Relaxed structures: P42/nmc ZrO2(100) on Cmm2 V2MoO8(010)

3 cells of ZrO2(100) on 4 of V2MoO8(010), with [010] along [100]; the film is strained by +2.5% and +1.6% in the plane and −1.0% along its normal. The learned potential PET-MAD placed the film on the substrate, for up to three pairs of terminations. DFT then relaxed up to 6 Å on each side of the interface, with the rest of the substrate held and the rest of the film rigid, and the same atoms of each slab alone.

The interface (12 Mo, 162 O, 24 V and 33 Zr atoms), relaxed in r2SCAN+rVV10:
231
Lattice="3.6542 0 0 0 15.9965 0 0 0 60.48" pbc="T T F"
O 1.704 3.449 6.808
O 1.704 7.449 6.808
O 1.704 11.448 6.808
O 1.704 15.447 6.808
O 3.588 1.367 6.976
O 3.588 5.366 6.976
O 3.588 9.365 6.976
O 3.588 13.364 6.976
V 0.068 3.779 7.213
V 0.068 7.778 7.213
V 0.068 11.777 7.213
V 0.068 15.776 7.213
O 3.653 3.598 8.948
O 3.653 7.597 8.948
O 3.653 11.597 8.948
O 3.653 15.596 8.948
O 3.568 1.61 10.819
O 1.772 3.528 10.825
Mo 3.525 3.913 10.817
O 3.568 5.609 10.819
O 1.772 7.527 10.825
Mo 3.525 7.912 10.817
O 3.568 9.608 10.819
O 1.772 11.526 10.825
Mo 3.525 11.911 10.817
O 3.568 13.607 10.819
O 1.772 15.525 10.825
Mo 3.525 15.91 10.817
O 0 3.604 12.684
O 0 7.604 12.684
O 0 11.603 12.684
O 0 15.602 12.684
O 0 1.577 14.408
V 0 3.973 14.416
O 0 5.576 14.408
V 0 7.972 14.416
O 0 9.575 14.408
V 0 11.971 14.416
O 0 13.575 14.408
V 0 15.97 14.416
O 1.827 3.65 14.818
O 1.827 7.649 14.818
O 1.827 11.648 14.818
O 1.827 15.647 14.818
O 0 3.65 16.395
O 0 7.649 16.395
O 0 11.648 16.395
O 0 15.647 16.395
O 1.827 1.577 16.805
V 1.827 3.973 16.797
O 1.827 5.576 16.805
V 1.827 7.972 16.797
O 1.827 9.575 16.805
V 1.827 11.971 16.797
O 1.827 13.575 16.805
V 1.827 15.97 16.797
O 1.827 3.604 18.53
O 1.827 7.604 18.53
O 1.827 11.603 18.53
O 1.827 15.602 18.53
O 1.827 1.603 20.406
O 0 3.535 20.406
Mo 1.827 3.897 20.406
O 1.827 5.603 20.406
O 0 7.534 20.406
Mo 1.827 7.896 20.406
O 1.827 9.602 20.406
O 0 11.533 20.406
Mo 1.827 11.895 20.406
O 1.827 13.601 20.406
O 0 15.532 20.406
Mo 1.827 15.894 20.406
O 1.827 3.604 22.283
O 1.827 7.604 22.283
O 1.827 11.603 22.283
O 1.827 15.602 22.283
O 1.827 1.577 24.007
V 1.827 3.973 24.015
O 1.827 5.576 24.007
V 1.827 7.972 24.015
O 1.827 9.575 24.007
V 1.827 11.971 24.015
O 1.827 13.575 24.007
V 1.827 15.97 24.015
O 0 3.65 24.417
O 0 7.649 24.417
O 0 11.648 24.417
O 0 15.647 24.417
O 1.827 3.65 25.994
O 1.827 7.649 25.994
O 1.827 11.648 25.994
O 1.827 15.647 25.994
O 0 1.577 26.404
V 0 3.973 26.396
O 0 5.576 26.404
V 0 7.972 26.396
O 0 9.575 26.404
V 0 11.971 26.396
O 0 13.575 26.404
V 0 15.97 26.396
O 0 3.604 28.129
O 0 7.604 28.129
O 0 11.603 28.129
O 0 15.602 28.129
O 1.727 3.497 29.95
O 3.45 13.598 29.93
Mo 3.451 3.908 30.031
O 3.501 5.625 29.994
Mo 3.455 7.847 29.991
O 3.497 9.55 30.019
O 1.704 11.467 29.961
Mo 3.408 11.899 29.955
O 1.704 15.487 30.002
Mo 3.432 15.867 29.995
O 3.489 1.565 30.059
O 1.723 7.488 30.066
O 3.643 3.649 31.828
O 0.036 11.664 31.79
O 3.646 7.612 31.941
O 3.627 15.488 31.875
O 0.02 1.573 33.282
O 0.03 9.759 33.346
V 0.09 11.961 33.508
O 0.046 13.557 33.524
V 0.028 8.197 33.574
V 3.601 15.994 33.553
V 0.157 3.768 33.668
O 0.166 5.348 33.673
O 1.871 3.259 33.931
O 1.867 11.779 33.914
O 1.854 7.707 33.973
O 1.877 15.81 34.049
O 0.024 3.341 35.621
O 0.041 11.497 35.62
O 0.042 0.777 35.72
O 0.029 8.581 35.673
Zr 1.871 1.835 35.781
O 0.032 13.98 35.927
O 0.01 6.124 35.992
Zr 1.839 7.124 36.03
Zr 1.877 12.611 35.986
Zr 0.037 9.902 37.282
Zr 0.015 4.535 37.366
O 1.866 11.037 37.404
Zr 0.04 15.283 37.425
O 1.866 0.402 37.478
O 1.859 3.023 37.454
O 1.855 8.427 37.542
O 1.843 5.633 37.639
O 1.859 13.776 37.646
O 0.032 9.178 39.247
O 0.027 3.788 39.293
O 0.032 14.475 39.346
O 0.035 1.149 39.358
Zr 1.863 2.092 39.354
O 0.026 6.508 39.434
Zr 1.854 7.422 39.397
O 0.034 11.812 39.355
Zr 1.861 12.768 39.41
O 1.858 0.511 41.085
O 1.858 3.183 41.085
Zr 0.032 4.849 41.087
O 1.858 5.843 41.085
O 1.858 8.515 41.085
Zr 0.032 10.181 41.087
O 1.858 11.175 41.085
O 1.858 13.847 41.085
Zr 0.032 15.514 41.087
O 0.031 1.164 42.866
Zr 1.857 2.157 42.866
O 0.03 3.824 42.867
O 0.031 6.496 42.866
Zr 1.857 7.489 42.866
O 0.03 9.156 42.867
O 0.031 11.828 42.866
Zr 1.857 12.822 42.866
O 0.03 14.488 42.867
O 1.858 0.511 44.645
O 1.858 3.183 44.645
Zr 0.032 4.849 44.646
O 1.858 5.843 44.645
O 1.858 8.515 44.645
Zr 0.032 10.181 44.646
O 1.858 11.175 44.645
O 1.858 13.847 44.645
Zr 0.032 15.514 44.646
O 0.031 1.164 46.426
Zr 1.857 2.157 46.426
O 0.03 3.824 46.427
O 0.031 6.496 46.426
Zr 1.857 7.489 46.426
O 0.03 9.156 46.427
O 0.031 11.828 46.426
Zr 1.857 12.822 46.426
O 0.03 14.488 46.427
O 1.858 0.511 48.205
O 1.858 3.183 48.204
Zr 0.032 4.849 48.206
O 1.858 5.843 48.205
O 1.858 8.515 48.204
Zr 0.032 10.181 48.206
O 1.858 11.175 48.205
O 1.858 13.847 48.204
Zr 0.032 15.514 48.206
O 0.029 1.17 49.847
O 0.029 6.502 49.847
O 0.029 11.835 49.847
Zr 1.853 2.081 49.857
Zr 1.853 7.413 49.857
Zr 1.853 12.745 49.857
O 0.036 3.813 50.023
O 0.036 9.145 50.023
O 0.036 14.477 50.023
O 1.86 0.179 51.824
O 1.862 2.909 51.774
O 1.86 5.511 51.824
O 1.862 8.242 51.774
O 1.86 10.843 51.824
O 1.862 13.574 51.774
Zr 0.035 4.317 52.089
Zr 0.035 9.649 52.089
Zr 0.035 14.981 52.089
Zr 1.859 1.585 53.291
Zr 1.859 6.918 53.291
Zr 1.859 12.25 53.291
O 0.034 0.463 53.635
O 0.034 2.931 53.583
O 0.034 5.795 53.635
O 0.034 8.263 53.583
O 0.034 11.127 53.635
O 0.034 13.595 53.583

The strained slab of P42/nmc ZrO2(100) alone (66 O and 33 Zr atoms), relaxed in r2SCAN+rVV10:
99
Lattice="3.6542 0 0 0 15.9965 0 0 0 32" pbc="T T F"
O 0.029 0.432 7.028
O 0.028 5.764 7.027
O 0.029 11.096 7.027
O 0.028 2.906 7.081
O 0.029 8.238 7.081
O 0.029 13.571 7.081
Zr 1.857 1.564 7.363
Zr 1.855 6.897 7.363
Zr 1.856 12.229 7.363
Zr 0.028 4.296 8.57
Zr 0.029 9.628 8.57
Zr 0.029 14.96 8.57
O 1.857 0.174 8.843
O 1.855 5.507 8.843
O 1.856 10.839 8.843
O 1.855 2.903 8.869
O 1.856 8.235 8.87
O 1.856 13.567 8.87
O 0.026 3.776 10.622
O 0.028 9.108 10.622
O 0.028 14.441 10.622
O 0.031 1.133 10.794
Zr 1.859 2.044 10.781
O 0.03 6.465 10.794
Zr 1.858 7.376 10.781
O 0.03 11.798 10.794
Zr 1.858 12.708 10.781
O 1.856 0.476 12.438
O 1.856 3.148 12.438
Zr 0.03 4.815 12.44
O 1.856 5.809 12.438
O 1.856 8.48 12.438
Zr 0.03 10.147 12.44
O 1.856 11.141 12.438
O 1.856 13.813 12.438
Zr 0.03 15.479 12.44
O 0.029 1.129 14.219
Zr 1.855 2.123 14.219
O 0.028 3.79 14.22
O 0.029 6.462 14.219
Zr 1.855 7.455 14.219
O 0.028 9.122 14.22
O 0.029 11.794 14.219
Zr 1.855 12.787 14.219
O 0.028 14.454 14.22
O 1.856 0.476 15.998
O 1.856 3.148 15.998
Zr 0.03 4.815 15.999
O 1.856 5.809 15.998
O 1.856 8.48 15.998
Zr 0.03 10.147 15.999
O 1.856 11.141 15.998
O 1.856 13.813 15.998
Zr 0.03 15.479 15.999
O 0.029 1.129 17.778
Zr 1.855 2.123 17.779
O 0.028 3.79 17.779
O 0.029 6.462 17.778
Zr 1.855 7.455 17.779
O 0.028 9.122 17.779
O 0.029 11.794 17.778
Zr 1.855 12.787 17.779
O 0.028 14.454 17.779
O 1.856 0.476 19.557
O 1.856 3.148 19.557
Zr 0.03 4.815 19.559
O 1.856 5.809 19.557
O 1.856 8.48 19.557
Zr 0.03 10.147 19.559
O 1.856 11.141 19.557
O 1.856 13.813 19.557
Zr 0.03 15.479 19.559
O 0.027 1.136 21.2
Zr 1.851 2.046 21.21
O 0.027 6.468 21.2
Zr 1.851 7.378 21.21
O 0.027 11.8 21.2
Zr 1.851 12.711 21.21
O 0.034 3.779 21.376
O 0.034 9.111 21.376
O 0.034 14.443 21.376
O 1.86 2.875 23.126
O 1.86 8.207 23.126
O 1.86 13.54 23.126
O 1.859 0.145 23.176
O 1.859 5.477 23.176
O 1.859 10.809 23.176
Zr 0.034 4.282 23.442
Zr 0.034 9.614 23.442
Zr 0.034 14.947 23.442
Zr 1.858 1.551 24.643
Zr 1.858 6.883 24.643
Zr 1.858 12.216 24.643
O 0.032 2.897 24.935
O 0.032 8.229 24.935
O 0.032 13.561 24.935
O 0.032 0.429 24.988
O 0.032 5.761 24.988
O 0.032 11.093 24.988
